Relaxed point defects in WN18 (P-3)

Each is one defect in a periodic cell, named by the atoms that it adds and removes. Nearby atoms may have rearranged, and its site needn't be the most stable one. Unless it was free, the lattice is the bulk crystal's, which may come from another functional.

O in place of one N atom (N107OW6, charge +1), loosely relaxed in r2SCAN+rVV10:
114
Lattice="9.2773 0 -7.2616 -4.6387 8.0344 -7.2616 4.6387 8.0344 7.2616" pbc="T T T"
N 5.614 6.453 -8.571
N 5.516 9.793 -8.56
N 8.053 4.355 -8.463
N -0.241 6.902 -8.476
N 2.731 7.94 -8.507
N 4.598 4.336 -8.373
N 5.138 5.42 -8.448
N 2.085 8.881 -8.416
N 1.435 9.906 -8.378
N 6.656 9.851 -8.438
N 7.861 9.88 -8.366
N 6.151 12.88 -8.443
W 0.005 5.341 -7.231
W 9.278 5.369 -7.243
W 4.78 13.482 -7.151
N 4.69 11.783 -6.256
N -1.426 6.154 -6.155
N 1.417 6.18 -6.151
N 7.843 6.168 -6.158
N 8.757 2.65 -6.086
N 3.139 3.245 -6.058
N 5.854 3.683 -6.061
N 9.3 3.733 -6.13
N 2.624 6.258 -6.076
N -2.083 7.17 -6.094
N 7.167 7.173 -6.11
N 4.144 10.704 -6.143
N 1.246 11.739 -6.1
N 6.098 14.325 -6.052
N 8.275 1.614 -5.985
N 3.758 6.368 -5.951
N -2.731 8.108 -5.984
N 6.501 8.101 -6.014
N 0.275 9.163 -6.044
N 9.52 9.177 -6.032
N 3.675 9.676 -5.979
N 7.799 11.317 -6.048
N 7.315 14.387 -6.001
N 8.443 14.5 -5.876
N 5.432 0.963 -4.996
N 2.694 2.834 -5.009
N 5.814 4.242 -4.993
N 10.067 8.949 -4.978
N 0.847 8.966 -4.995
N -1.954 10.932 -4.994
N 7.353 10.888 -5.006
N 1.109 12.305 -5.036
N 10.403 12.305 -5
N 5.966 0.75 -4
N 2.226 2.485 -4.02
N 5.846 4.8 -3.985
N 1.379 8.718 -4.007
N 10.576 8.666 -3.986
N 6.882 10.522 -4.023
N -2.474 10.65 -4.007
N 1.028 12.865 -4.036
N 10.359 12.875 -4.002
N 2.41 5.489 -3.263
N 11.684 5.544 -3.251
N -1.328 7.389 -3.268
N 3.596 11.292 -3.301
N 7.032 13.521 -3.26
N 3.33 15.363 -3.274
O 8.038 2.919 -3.242
N -1.078 3.183 -3.244
N 7.934 7.335 -3.23
N 8.044 3.621 -2.301
N -1.119 3.766 -2.254
N 1.93 5.171 -2.268
N -0.811 7.127 -2.275
N 3.536 11.835 -2.288
N 6.561 13.189 -2.264
N 3.845 15.122 -2.274
N 11.231 5.231 -2.248
N 8.461 7.075 -2.245
N 8.023 4.295 -1.381
N 0.875 1.634 -1.304
N 5.674 6.37 -1.259
N 2.77 7.987 -1.284
N 5.513 9.665 -1.293
N 1.005 14.475 -1.278
N 2.008 1.736 -1.177
N 1.475 4.795 -1.211
N 5.156 5.35 -1.175
N -0.256 6.919 -1.22
N 9.033 6.877 -1.194
N 11.998 7.968 -1.231
N 2.104 8.911 -1.169
N 6.647 9.776 -1.181
N 3.413 12.379 -1.216
N 6.118 12.798 -1.21
N 0.516 13.444 -1.17
N 3.216 1.807 -1.09
N 4.587 4.281 -1.14
N 11.349 8.91 -1.147
N 1.426 9.914 -1.1
N 7.856 9.859 -1.119
N 10.69 9.923 -1.11
N -0.036 12.365 -1.112
W 4.621 2.654 -0.03
W 0.007 10.721 -0.02
W 9.247 10.733 -0.035
N 1.405 6.216 1.109
N 7.92 6.16 1.13
N 4.655 11.738 1.112
N 3.178 3.246 1.222
N 2.614 6.285 1.165
N 7.186 7.128 1.177
N 9.503 9.153 1.208
N 4.11 10.658 1.179
N 1.232 11.733 1.201
N 3.75 6.384 1.271
N 6.478 8.019 1.285
N 3.628 9.626 1.298

O in place of one N atom (N107OW6, charge -1), loosely relaxed in r2SCAN+rVV10:
114
Lattice="9.2773 0 -7.2616 -4.6387 8.0344 -7.2616 4.6387 8.0344 7.2616" pbc="T T T"
N 8.072 4.367 -8.532
N 5.665 6.395 -8.529
N 2.768 8.018 -8.527
N 5.502 9.592 -8.537
N 5.942 12.73 -8.495
N 4.642 4.28 -8.371
N 5.184 5.361 -8.424
N -0.252 6.936 -8.441
N 2.115 8.951 -8.403
N 6.632 9.737 -8.425
N 7.838 9.849 -8.362
N 1.453 9.96 -8.327
W 9.223 10.709 -7.28
W 0.013 5.37 -7.22
N 9.348 3.669 -6.254
N 8.783 2.599 -6.201
N 7.867 6.112 -6.197
N 6.046 14.233 -6.162
N 8.279 1.577 -6.071
N 5.911 3.658 -6.053
N -1.433 6.149 -6.132
N 1.414 6.223 -6.131
N 2.623 6.3 -6.092
N 7.2 7.119 -6.092
N -2.108 7.155 -6.091
N 9.534 9.124 -6.067
N 7.244 14.258 -6.091
N 3.198 3.263 -6.043
N 3.761 6.404 -6.006
N -2.773 8.083 -6.003
N 0.251 9.182 -6.026
N 3.641 9.672 -5.961
N 4.153 10.7 -5.996
N 7.77 11.218 -6.022
N 1.217 11.738 -5.977
N 4.733 11.767 -5.97
N 8.395 14.313 -5.995
N 6.543 8.045 -5.946
N 5.437 0.844 -4.974
N 2.744 2.919 -4.977
N 5.741 4.256 -5.013
N 0.81 8.97 -4.975
N 10.105 8.965 -5.012
N -1.917 10.869 -4.994
N 10.392 12.283 -4.995
N 7.353 10.862 -4.947
N 1.132 12.327 -4.927
N 5.929 0.526 -3.985
N 2.261 2.635 -3.972
N 5.635 4.844 -4.03
N 1.329 8.706 -3.983
N 10.644 8.756 -4.018
N -2.377 10.479 -4.014
N 10.388 12.854 -3.997
N 6.904 10.561 -3.932
N 1.113 12.907 -3.934
N 8.62 3.735 -3.435
N 8.144 2.738 -3.298
N -1.048 3.127 -3.269
N 2.48 5.611 -3.259
N 7.998 7.274 -3.302
N -1.349 7.355 -3.274
N 11.567 5.479 -3.225
N 3.534 11.163 -3.181
N 7.098 13.563 -3.216
N 3.2 15.509 -3.145
N -1.093 3.74 -2.297
N 1.982 5.241 -2.292
N -0.81 7.115 -2.287
N 8.475 7.08 -2.271
N 11.064 5.122 -2.25
N 3.507 11.777 -2.209
N 6.6 13.236 -2.234
N 3.769 15.214 -2.191
N 0.94 1.66 -1.304
N 1.505 4.806 -1.269
N 5.654 6.5 -1.285
N 12.06 7.944 -1.327
N 5.535 9.704 -1.269
N 0.959 14.451 -1.253
N 2.07 1.794 -1.172
N -0.234 6.926 -1.24
N 8.986 6.958 -1.182
N 2.743 8.004 -1.226
N 11.395 8.865 -1.186
N 6.671 9.795 -1.151
N 3.413 12.4 -1.176
N 6.123 12.845 -1.191
N 3.274 1.894 -1.098
N 4.653 4.379 -1.058
N 5.189 5.463 -1.148
N 2.073 8.93 -1.147
N 1.396 9.934 -1.118
N 7.877 9.857 -1.084
N 10.722 9.871 -1.095
N -0.094 12.35 -1.092
N 0.462 13.426 -1.148
O 7.877 4.429 -0.831
W 4.669 2.735 0.005
W 0.028 5.349 -0.021
W 9.094 5.302 0.035
W 9.302 10.667 -0.014
N 1.414 6.174 1.082
N 4.687 11.76 1.13
N 3.158 3.28 1.232
N 2.616 6.268 1.195
N 9.539 9.148 1.241
N 4.13 10.684 1.175
N 1.19 11.706 1.207
N 7.858 6.287 1.267
N 7.181 7.283 1.273
N 6.52 8.223 1.332
N 3.636 9.655 1.268
N 3.744 6.391 1.353

O in place of one N atom (N107OW6, atomic moments summing to 0.7 μB), loosely relaxed in r2SCAN+rVV10:
114
Lattice="9.2773 0 -7.2616 -4.6387 8.0344 -7.2616 4.6387 8.0344 7.2616" pbc="T T T"
N 5.65 6.411 -8.552
N 8.069 4.367 -8.542
N 2.777 8.017 -8.547
N 5.515 9.631 -8.524
N 4.632 4.294 -8.374
N 5.172 5.376 -8.437
N -0.245 6.95 -8.438
N 2.121 8.948 -8.422
N 6.65 9.745 -8.419
N 7.857 9.833 -8.36
N 1.454 9.956 -8.344
N 6.007 12.711 -8.339
W 9.254 10.69 -7.279
W 0.017 5.382 -7.212
N 9.341 3.659 -6.26
N 6.153 14.215 -6.293
N 8.78 2.588 -6.21
N 7.857 6.106 -6.201
N 8.28 1.563 -6.082
N 3.182 3.264 -6.052
N -1.422 6.17 -6.124
N 1.432 6.218 -6.144
N 2.641 6.297 -6.097
N 7.197 7.117 -6.104
N -2.091 7.179 -6.081
N 7.334 14.265 -6.109
N 5.891 3.651 -6.046
N 3.777 6.404 -6.001
N 6.545 8.048 -5.963
N -2.75 8.112 -5.986
N 9.546 9.134 -6.045
N 0.258 9.181 -6.038
N 4.169 10.702 -5.969
N 7.778 11.224 -6.034
N 1.227 11.734 -5.995
N 4.682 11.807 -5.961
N 3.709 9.654 -5.923
N 8.474 14.348 -5.919
N 5.436 0.816 -5.023
N 2.736 2.921 -4.982
N 5.749 4.253 -5.004
N 10.116 8.944 -4.996
N 0.821 8.974 -4.987
N 7.358 10.85 -4.964
N -1.906 10.923 -4.981
N 10.395 12.279 -4.984
N 1.11 12.313 -4.94
N 5.954 0.473 -4.054
N 2.262 2.636 -3.974
N 5.671 4.844 -4.021
N 1.344 8.715 -3.997
N 10.651 8.701 -4.007
N 6.91 10.532 -3.954
N -2.365 10.591 -3.979
N 10.376 12.838 -3.979
N 1.063 12.888 -3.945
N 8.638 3.707 -3.426
N 8.144 2.718 -3.316
N -1.058 3.124 -3.279
N 2.48 5.607 -3.265
N 7.998 7.28 -3.3
N -1.343 7.373 -3.272
N 6.997 13.549 -3.286
N 3.523 11.188 -3.185
N 11.51 5.482 -3.123
N 3.208 15.522 -3.142
N -1.1 3.738 -2.308
N 1.981 5.238 -2.298
N -0.807 7.124 -2.286
N 8.468 7.057 -2.276
N 6.545 13.228 -2.278
N 3.5 11.799 -2.212
N 3.777 15.227 -2.188
N 11.062 5.124 -2.123
N 0.93 1.639 -1.324
N 1.504 4.807 -1.273
N 5.643 6.496 -1.258
N 12.032 7.94 -1.309
N 5.526 9.703 -1.27
N 2.058 1.781 -1.185
N -0.235 6.925 -1.239
N 8.978 6.896 -1.186
N 2.768 7.998 -1.246
N 2.096 8.922 -1.155
N 11.38 8.873 -1.183
N 6.662 9.795 -1.158
N 3.411 12.421 -1.178
N 6.117 12.847 -1.213
N 0.979 14.444 -1.234
N 3.261 1.888 -1.103
N 4.641 4.372 -1.071
N 5.174 5.458 -1.142
N 1.415 9.922 -1.108
N 7.87 9.858 -1.096
N 10.72 9.887 -1.104
N -0.084 12.345 -1.096
N 0.48 13.418 -1.142
O 7.816 4.433 -0.856
W 4.66 2.719 -0.01
W 0.024 5.341 -0.031
W 8.981 5.291 0.045
W 9.285 10.695 -0.023
N 1.406 6.166 1.092
N 4.683 11.77 1.124
N 3.164 3.278 1.221
N 2.608 6.265 1.204
N 9.511 9.139 1.211
N 4.122 10.696 1.167
N 1.199 11.722 1.208
N 7.861 6.306 1.305
N 7.157 7.292 1.315
N 3.622 9.67 1.259
N 3.736 6.394 1.363
N 6.481 8.213 1.383

O in place of one N atom (N107OW6, charge -3), loosely relaxed in r2SCAN+rVV10:
114
Lattice="9.2773 0 -7.2616 -4.6387 8.0344 -7.2616 4.6387 8.0344 7.2616" pbc="T T T"
N 5.591 9.626 -8.675
N 8.135 4.439 -8.486
N 5.663 6.503 -8.536
N 2.672 7.784 -8.533
N 6.72 9.722 -8.501
N 6.392 13.15 -8.481
N 5.109 5.512 -8.362
N -0.409 6.862 -8.429
N 7.926 9.781 -8.398
N 2.025 8.699 -8.271
N 4.498 4.475 -8.243
N 1.387 9.7 -8.077
W 4.585 2.831 -7.141
W -0.055 10.615 -7.032
N 4.49 11.603 -6.815
N 4.042 10.565 -6.402
N 9.363 3.777 -6.158
N 8.016 6.252 -6.184
N 7.295 7.221 -6.184
N 5.678 14.181 -6.181
N -1.607 6.076 -6.111
N 1.219 6.118 -6.057
N 2.416 6.284 -6.081
N 3.545 6.486 -6.062
N 6.578 8.115 -6.11
N 7.749 11.198 -6.105
N 6.883 14.282 -6.084
N -2.301 7.056 -5.964
N 9.547 9.084 -5.984
N 3.661 9.561 -5.987
N 8.021 14.399 -5.959
N 8.745 2.78 -5.883
N 3.04 3.244 -5.916
N 5.739 3.864 -5.888
N -2.985 7.954 -5.768
N 0.01 8.94 -5.79
N 8.197 1.816 -5.58
N 1.182 11.393 -5.621
N 5.646 4.798 -5.12
N 7.235 10.883 -5.059
N 5.378 0.99 -4.883
N 2.575 2.777 -4.903
N 10.08 8.935 -4.911
N -1.958 10.931 -4.85
N 10.293 12.247 -4.932
N 0.738 8.733 -4.85
N 1.172 12.225 -4.756
N 5.619 5.671 -4.376
N 6.69 10.624 -4.077
N 10.183 12.844 -3.953
N 5.811 0.722 -3.851
N 2.078 2.378 -3.943
N 1.403 8.483 -3.94
N 10.584 8.739 -3.894
N -2.374 10.536 -3.855
N 1.225 13.007 -3.907
O 9.673 4.563 -3.412
N 2.635 5.33 -3.262
N 7.73 7.781 -3.297
N 3.65 11.248 -3.306
N -1.138 3.213 -3.239
N -1.35 7.244 -3.228
N 6.852 13.493 -3.236
N 3.198 15.427 -3.22
N 7.601 4.355 -2.817
N 8.845 4.577 -2.483
N 8.295 7.372 -2.379
N -1.101 3.823 -2.262
N 2.121 5.072 -2.264
N -0.728 7.074 -2.275
N 3.51 11.779 -2.293
N 11.618 5.533 -2.191
N 6.41 13.173 -2.223
N 3.694 15.134 -2.224
N 5.653 4.31 -1.89
N 6.923 4.346 -1.66
N 8.906 7.022 -1.398
N -0.062 6.941 -1.276
N 2.905 7.974 -1.32
N 5.541 9.726 -1.251
N 1.628 4.758 -1.208
N 2.198 8.866 -1.163
N 3.309 12.3 -1.22
N 11.999 8.176 -1.079
N 1.479 9.832 -1.065
N 6.671 9.89 -1.128
N 7.87 10.016 -1.055
N 0.042 12.276 -1.069
N 6.006 12.807 -1.145
N 0.508 13.391 -1.062
N 0.916 14.461 -1.13
N 0.766 1.688 -1.042
N 11.348 9.118 -1.011
N 10.69 10.136 -0.998
N 1.913 1.713 -0.927
N 3.113 1.706 -0.852
N 4.908 3.96 -0.916
W 9.228 5.305 -0.394
W 0.16 5.387 0.007
W 0.023 10.624 -0.003
W 4.475 13.334 0.068
N 7.633 5.891 0.692
N 7.152 6.98 0.905
N 1.588 6.242 1.07
N 2.801 6.272 1.073
N 3.944 6.333 1.127
N 6.649 7.989 1.136
N 4.534 11.677 1.149
N 4.053 10.571 1.216
N 9.568 9.249 1.281
N 1.197 11.646 1.298
N 3.085 3.34 1.36
N 3.63 9.513 1.35
N 2.958 5.905 4.176

O in place of one N atom (N107OW6, charge -2, atomic moments summing to 0.9 μB), loosely relaxed in r2SCAN+rVV10:
114
Lattice="9.2773 0 -7.2616 -4.6387 8.0344 -7.2616 4.6387 8.0344 7.2616" pbc="T T T"
N 5.592 9.622 -8.68
N 8.144 4.437 -8.482
N 5.649 6.489 -8.531
N 2.666 7.786 -8.529
N 6.719 9.722 -8.506
N 6.385 13.143 -8.48
N 5.101 5.496 -8.364
N -0.413 6.855 -8.43
N 7.926 9.781 -8.392
N 2.025 8.707 -8.268
N 4.489 4.457 -8.248
N 1.394 9.712 -8.074
W 4.586 2.817 -7.141
W -0.047 10.626 -7.031
N 4.487 11.595 -6.809
N 4.043 10.555 -6.397
N 9.368 3.788 -6.152
N 8.013 6.239 -6.189
N 7.296 7.213 -6.183
N 5.665 14.187 -6.178
N -1.613 6.074 -6.119
N 1.21 6.135 -6.075
N 2.411 6.283 -6.089
N 3.54 6.472 -6.066
N 6.579 8.104 -6.111
N 7.757 11.194 -6.105
N 6.871 14.276 -6.083
N -2.303 7.059 -5.968
N 9.544 9.083 -5.995
N 3.666 9.549 -5.984
N 8.01 14.387 -5.96
N 8.753 2.788 -5.875
N 3.048 3.245 -5.919
N 5.736 3.862 -5.898
N -2.985 7.957 -5.772
N 0.012 8.94 -5.795
N 8.209 1.825 -5.569
N 1.186 11.392 -5.611
N 5.638 4.791 -5.122
N 7.233 10.879 -5.063
N 5.38 0.989 -4.885
N 2.574 2.78 -4.909
N 0.735 8.733 -4.851
N 10.083 8.939 -4.922
N -1.947 10.935 -4.853
N 10.288 12.245 -4.936
N 1.18 12.225 -4.746
N 5.613 5.657 -4.372
N 6.686 10.621 -4.084
N 2.076 2.383 -3.951
N 10.178 12.842 -3.957
N 5.82 0.717 -3.857
N 1.395 8.483 -3.938
N 10.589 8.748 -3.907
N -2.36 10.537 -3.858
N 1.236 13.006 -3.896
O 9.677 4.569 -3.428
N 7.735 7.786 -3.297
N 3.652 11.232 -3.292
N -1.126 3.217 -3.237
N 2.654 5.324 -3.243
N -1.359 7.235 -3.215
N 6.855 13.496 -3.235
N 3.191 15.435 -3.217
N 7.602 4.356 -2.84
N 8.845 4.584 -2.508
N 8.303 7.377 -2.38
N -1.093 3.823 -2.259
N 2.128 5.069 -2.252
N -0.735 7.068 -2.264
N 3.509 11.773 -2.287
N 11.614 5.534 -2.186
N 6.41 13.178 -2.224
N 3.688 15.138 -2.223
N 5.665 4.304 -1.894
N 6.932 4.36 -1.674
N 8.923 7.03 -1.404
N -0.067 6.94 -1.264
N 2.892 7.984 -1.313
N 1.614 4.755 -1.206
N 2.189 8.876 -1.16
N 5.542 9.727 -1.247
N 3.307 12.314 -1.222
N 12.009 8.171 -1.063
N 1.477 9.849 -1.057
N 6.672 9.887 -1.124
N 0.031 12.271 -1.061
N 5.998 12.809 -1.148
N 0.501 13.386 -1.062
N 0.91 14.455 -1.133
N 0.776 1.693 -1.034
N 11.358 9.111 -0.999
N 7.872 10.007 -1.048
N 10.7 10.13 -0.983
N 1.924 1.722 -0.926
N 3.124 1.72 -0.86
N 4.922 3.973 -0.911
W 9.214 5.3 -0.397
W 0.162 5.386 0.008
W 0.017 10.624 -0.001
W 4.473 13.342 0.061
N 7.622 5.892 0.683
N 7.147 6.982 0.903
N 1.586 6.233 1.062
N 2.8 6.269 1.081
N 3.941 6.333 1.14
N 6.646 7.992 1.136
N 4.534 11.689 1.133
N 4.055 10.583 1.209
N 9.559 9.257 1.285
N 3.636 9.524 1.345
N 1.19 11.638 1.296
N 3.092 3.345 1.355
N 2.957 5.913 4.186

O in place of one N atom (N107OW6, charge +1), loosely relaxed in HSE06:
114
Lattice="9.2773 0 -7.2616 -4.6387 8.0344 -7.2616 4.6387 8.0344 7.2616" pbc="T T T"
N 5.558 6.442 -8.632
N 2.75 7.999 -8.585
N 5.552 9.68 -8.591
N 8.098 4.357 -8.483
N 5.112 5.409 -8.488
N -0.258 6.872 -8.481
N 2.104 8.924 -8.469
N 6.676 9.789 -8.463
N 6.022 12.83 -8.492
N 4.606 4.318 -8.38
N 1.444 9.936 -8.398
N 7.873 9.878 -8.375
W 0.007 10.684 -7.286
W 9.259 10.724 -7.287
W 4.775 13.492 -7.132
N 4.674 11.797 -6.278
N 9.321 3.728 -6.162
N -1.422 6.142 -6.166
N 7.859 6.15 -6.18
N 1.401 6.16 -6.187
N 8.801 2.641 -6.1
N 3.166 3.231 -6.059
N 5.849 3.706 -6.068
N 2.602 6.253 -6.111
N -2.091 7.143 -6.086
N 7.176 7.143 -6.117
N 0.321 9.139 -6.07
N 4.155 10.712 -6.145
N 7.759 11.285 -6.069
N 1.235 11.725 -6.074
N 6.117 14.305 -6.095
N 8.343 1.608 -5.988
N 3.724 6.378 -5.993
N -2.749 8.061 -5.965
N 6.506 8.053 -6.014
N 9.503 9.19 -6.034
N 3.713 9.684 -5.977
N 7.325 14.392 -6.001
N 8.436 14.528 -5.851
N 5.481 0.997 -5.016
N 2.724 2.817 -5.018
N 5.813 4.266 -5.006
N 0.878 8.914 -5.026
N 10.061 8.964 -4.992
N -1.925 10.859 -4.99
N 7.298 10.881 -5.031
N 1.079 12.291 -5.02
N 10.359 12.299 -5.001
N 6.821 10.536 -4.055
N 6.034 0.806 -4.037
N 2.267 2.457 -4.038
N 5.839 4.817 -4.006
N 1.394 8.652 -4.045
N 10.576 8.694 -4.012
N -2.428 10.551 -4.014
N 0.975 12.848 -4.031
N 10.311 12.86 -4.01
N -1.335 7.34 -3.257
N 3.545 11.258 -3.268
N 6.988 13.57 -3.252
N 3.317 15.353 -3.257
N -1.026 3.176 -3.238
N 8.383 3.223 -3.223
N 2.457 5.478 -3.239
N 11.615 5.536 -3.243
N 7.925 7.372 -3.173
N -1.077 3.759 -2.261
N 8.121 3.773 -2.285
N 1.974 5.179 -2.251
N 11.138 5.202 -2.271
N -0.811 7.103 -2.273
N 3.505 11.802 -2.266
N 6.533 13.213 -2.268
N 3.829 15.11 -2.268
N 8.445 7.104 -2.198
N 0.92 1.61 -1.312
O 7.815 4.359 -1.276
N 2.758 8.031 -1.274
N 12.022 8.009 -1.276
N 5.554 9.664 -1.259
N 0.946 14.466 -1.294
N 2.04 1.729 -1.179
N 1.506 4.826 -1.199
N 5.108 5.368 -1.154
N 5.575 6.4 -1.246
N -0.249 6.908 -1.226
N 9.013 6.883 -1.155
N 2.087 8.939 -1.161
N 11.369 8.933 -1.171
N 6.677 9.785 -1.159
N 3.413 12.356 -1.203
N 6.095 12.805 -1.226
N 0.476 13.439 -1.178
N 3.24 1.819 -1.079
N 4.584 4.283 -1.102
N 1.402 9.931 -1.087
N 7.882 9.875 -1.102
N 10.7 9.933 -1.107
N -0.061 12.359 -1.1
W 0.016 5.366 0.009
W 9.269 10.741 -0.039
W 4.63 13.363 0.028
N 1.39 6.204 1.115
N 4.654 11.75 1.113
N 3.203 3.191 1.238
N 7.943 6.161 1.161
N 2.59 6.302 1.206
N 7.174 7.097 1.226
N 9.533 9.182 1.206
N 4.138 10.664 1.216
N 1.179 11.728 1.206
N 3.711 6.424 1.34
N 6.447 7.957 1.343
N 3.683 9.634 1.359

O in place of one N atom (N107OW6, atomic moments summing to 0.7 μB), relaxed in HSE06:
114
Lattice="9.2773 0 -7.2616 -4.6387 8.0344 -7.2616 4.6387 8.0344 7.2616" pbc="T T T"
N 5.592 6.42 -8.628
N 2.815 8.066 -8.609
N 5.546 9.595 -8.585
N 8.115 4.361 -8.532
N 5.14 5.389 -8.485
N -0.258 6.889 -8.485
N 2.149 8.973 -8.461
N 6.665 9.73 -8.452
N 4.628 4.301 -8.381
N 7.863 9.844 -8.358
N 1.463 9.96 -8.351
N 5.975 12.791 -8.361
W 4.65 2.697 -7.276
W 0.04 10.721 -7.27
W 9.234 10.701 -7.278
W 0 5.357 -7.238
N 9.367 3.665 -6.255
N 6.15 14.255 -6.31
N 8.828 2.59 -6.188
N 7.892 6.086 -6.198
N -1.416 6.156 -6.162
N 1.418 6.19 -6.195
N 8.347 1.569 -6.05
N 3.18 3.281 -6.051
N 5.868 3.708 -6.054
N 2.62 6.285 -6.144
N 3.745 6.41 -6.053
N -2.097 7.149 -6.082
N 7.213 7.08 -6.097
N 0.29 9.138 -6.066
N 7.314 14.299 -6.08
N 6.548 7.988 -5.962
N -2.763 8.061 -5.961
N 9.524 9.158 -6.038
N 4.203 10.722 -5.986
N 7.754 11.224 -6.044
N 1.227 11.68 -5.973
N 4.671 11.84 -6.025
N 3.794 9.667 -5.905
N 8.442 14.378 -5.857
N 5.459 0.856 -5.015
N 2.733 2.923 -4.993
N 5.761 4.311 -5.016
N 0.846 8.917 -5.021
N 10.101 8.982 -4.996
N -1.878 10.875 -4.978
N 7.306 10.861 -4.988
N 10.369 12.253 -4.979
N 1.075 12.269 -4.935
N 5.987 0.501 -4.067
N 2.27 2.619 -3.997
N 5.712 4.895 -4.038
N 1.359 8.657 -4.038
N 10.64 8.764 -4.016
N -2.328 10.549 -3.982
N 6.843 10.553 -3.994
N 0.98 12.844 -3.955
N 10.344 12.785 -3.972
N 8.654 3.683 -3.43
N 8.181 2.691 -3.311
N -1.344 7.304 -3.252
N 7.961 7.405 -3.265
N 6.949 13.586 -3.282
N -1.025 3.1 -3.239
N 2.528 5.608 -3.22
N 3.531 11.153 -3.18
N 3.193 15.45 -3.171
N 11.527 5.599 -3.09
N -1.067 3.719 -2.284
N 2.028 5.247 -2.263
N -0.804 7.084 -2.273
N 8.43 7.147 -2.26
N 6.518 13.236 -2.286
N 3.503 11.755 -2.213
N 3.764 15.166 -2.227
N 11.06 5.219 -2.122
N 0.969 1.607 -1.331
N 12.056 8.015 -1.3
N 0.924 14.444 -1.261
N 2.086 1.753 -1.193
N 1.536 4.83 -1.246
N 5.584 6.48 -1.215
N -0.228 6.9 -1.232
N 8.943 6.937 -1.187
N 2.76 8.033 -1.229
N 11.386 8.922 -1.169
N 5.558 9.679 -1.235
N 3.419 12.374 -1.184
N 6.102 12.834 -1.232
N 0.45 13.418 -1.151
N 3.283 1.869 -1.099
N 5.15 5.438 -1.102
N 2.082 8.938 -1.14
N 6.682 9.8 -1.13
N 1.39 9.926 -1.089
N 7.884 9.889 -1.066
N 10.707 9.914 -1.074
N -0.089 12.339 -1.082
N 4.651 4.343 -1.026
O 7.786 4.475 -0.909
W 0.048 5.333 -0.018
W 8.945 5.302 -0.005
N 1.407 6.154 1.11
N 4.673 11.778 1.118
N 3.193 3.218 1.228
N 9.519 9.199 1.242
N 4.138 10.698 1.197
N 1.167 11.713 1.211
N 2.599 6.278 1.253
N 7.858 6.283 1.284
N 7.143 7.252 1.335
N 3.664 9.674 1.315
N 3.71 6.429 1.432
N 6.455 8.149 1.433

O in place of one N atom (N107OW6, charge -1), loosely relaxed in HSE06:
114
Lattice="9.2773 0 -7.2616 -4.6387 8.0344 -7.2616 4.6387 8.0344 7.2616" pbc="T T T"
N 5.614 6.386 -8.581
N 2.807 8.068 -8.593
N 5.537 9.561 -8.603
N 8.108 4.366 -8.528
N 5.156 5.355 -8.457
N -0.263 6.878 -8.483
N 6.651 9.723 -8.469
N 5.959 12.795 -8.483
N 4.638 4.269 -8.378
N 2.145 8.978 -8.445
N 7.848 9.861 -8.375
N 1.462 9.965 -8.337
W 4.671 2.663 -7.263
W 9.214 10.714 -7.28
W -0.009 5.343 -7.239
N 9.361 3.68 -6.254
N 8.82 2.604 -6.182
N -1.435 6.141 -6.169
N 7.894 6.106 -6.201
N 1.39 6.2 -6.167
N 6.031 14.266 -6.155
N 5.891 3.711 -6.058
N 2.593 6.292 -6.126
N -2.118 7.134 -6.097
N 7.213 7.096 -6.083
N 0.271 9.147 -6.061
N 9.528 9.135 -6.071
N 7.222 14.308 -6.074
N 8.338 1.585 -6.042
N 3.197 3.269 -6.038
N 3.719 6.415 -6.047
N -2.784 8.046 -5.985
N 3.711 9.707 -5.97
N 4.193 10.738 -5.999
N 7.751 11.2 -6.039
N 1.206 11.693 -5.962
N 4.748 11.812 -5.973
N 8.362 14.382 -5.973
N 6.546 8.001 -5.936
N 5.449 0.886 -4.961
N 2.743 2.912 -4.983
N 5.753 4.318 -5.026
N 0.822 8.923 -5.015
N 10.099 8.986 -5.021
N -1.912 10.836 -5.013
N 7.313 10.868 -4.971
N 10.355 12.279 -4.993
N 1.088 12.286 -4.924
N 5.673 4.908 -4.054
N 5.941 0.571 -3.983
N 2.274 2.611 -3.989
N 1.33 8.657 -4.03
N 10.638 8.799 -4.034
N -2.375 10.452 -4.045
N 6.86 10.584 -3.965
N 10.335 12.842 -4.003
N 1.027 12.863 -3.943
N 8.627 3.716 -3.427
N 8.173 2.719 -3.274
N -1.356 7.291 -3.257
N 7.978 7.356 -3.259
N -1.026 3.115 -3.241
N 11.578 5.519 -3.206
N 2.526 5.611 -3.219
N 3.535 11.119 -3.169
N 7.048 13.577 -3.21
N 3.188 15.446 -3.168
N -1.071 3.73 -2.282
N 2.025 5.247 -2.263
N -0.811 7.077 -2.28
N 11.081 5.171 -2.237
N 8.453 7.137 -2.243
N 3.504 11.729 -2.207
N 6.571 13.231 -2.236
N 3.759 15.158 -2.226
N 0.976 1.619 -1.325
N 12.065 7.992 -1.337
N 0.909 14.456 -1.274
N 2.094 1.765 -1.192
N 1.532 4.826 -1.249
N 5.631 6.481 -1.245
N -0.227 6.902 -1.242
N 8.969 6.981 -1.168
N 2.746 8.052 -1.228
N 11.394 8.892 -1.184
N 5.564 9.678 -1.237
N 3.414 12.356 -1.183
N 6.109 12.829 -1.197
N 0.436 13.432 -1.153
N 3.291 1.882 -1.105
N 5.19 5.444 -1.119
N 2.068 8.959 -1.148
N 6.687 9.791 -1.124
N 1.378 9.948 -1.109
N 10.712 9.884 -1.067
N -0.093 12.35 -1.077
N 4.673 4.356 -1.031
N 7.888 9.873 -1.049
O 7.929 4.436 -0.837
W 4.684 2.709 0
W 0.045 5.345 -0.014
W 9.105 5.33 0.032
N 1.411 6.168 1.094
N 4.671 11.767 1.13
N 3.175 3.233 1.22
N 2.603 6.288 1.237
N 4.146 10.682 1.21
N 1.157 11.697 1.219
N 7.846 6.276 1.264
N 7.155 7.254 1.305
N 9.547 9.203 1.266
N 3.68 9.655 1.328
N 3.714 6.433 1.414
N 6.479 8.168 1.39
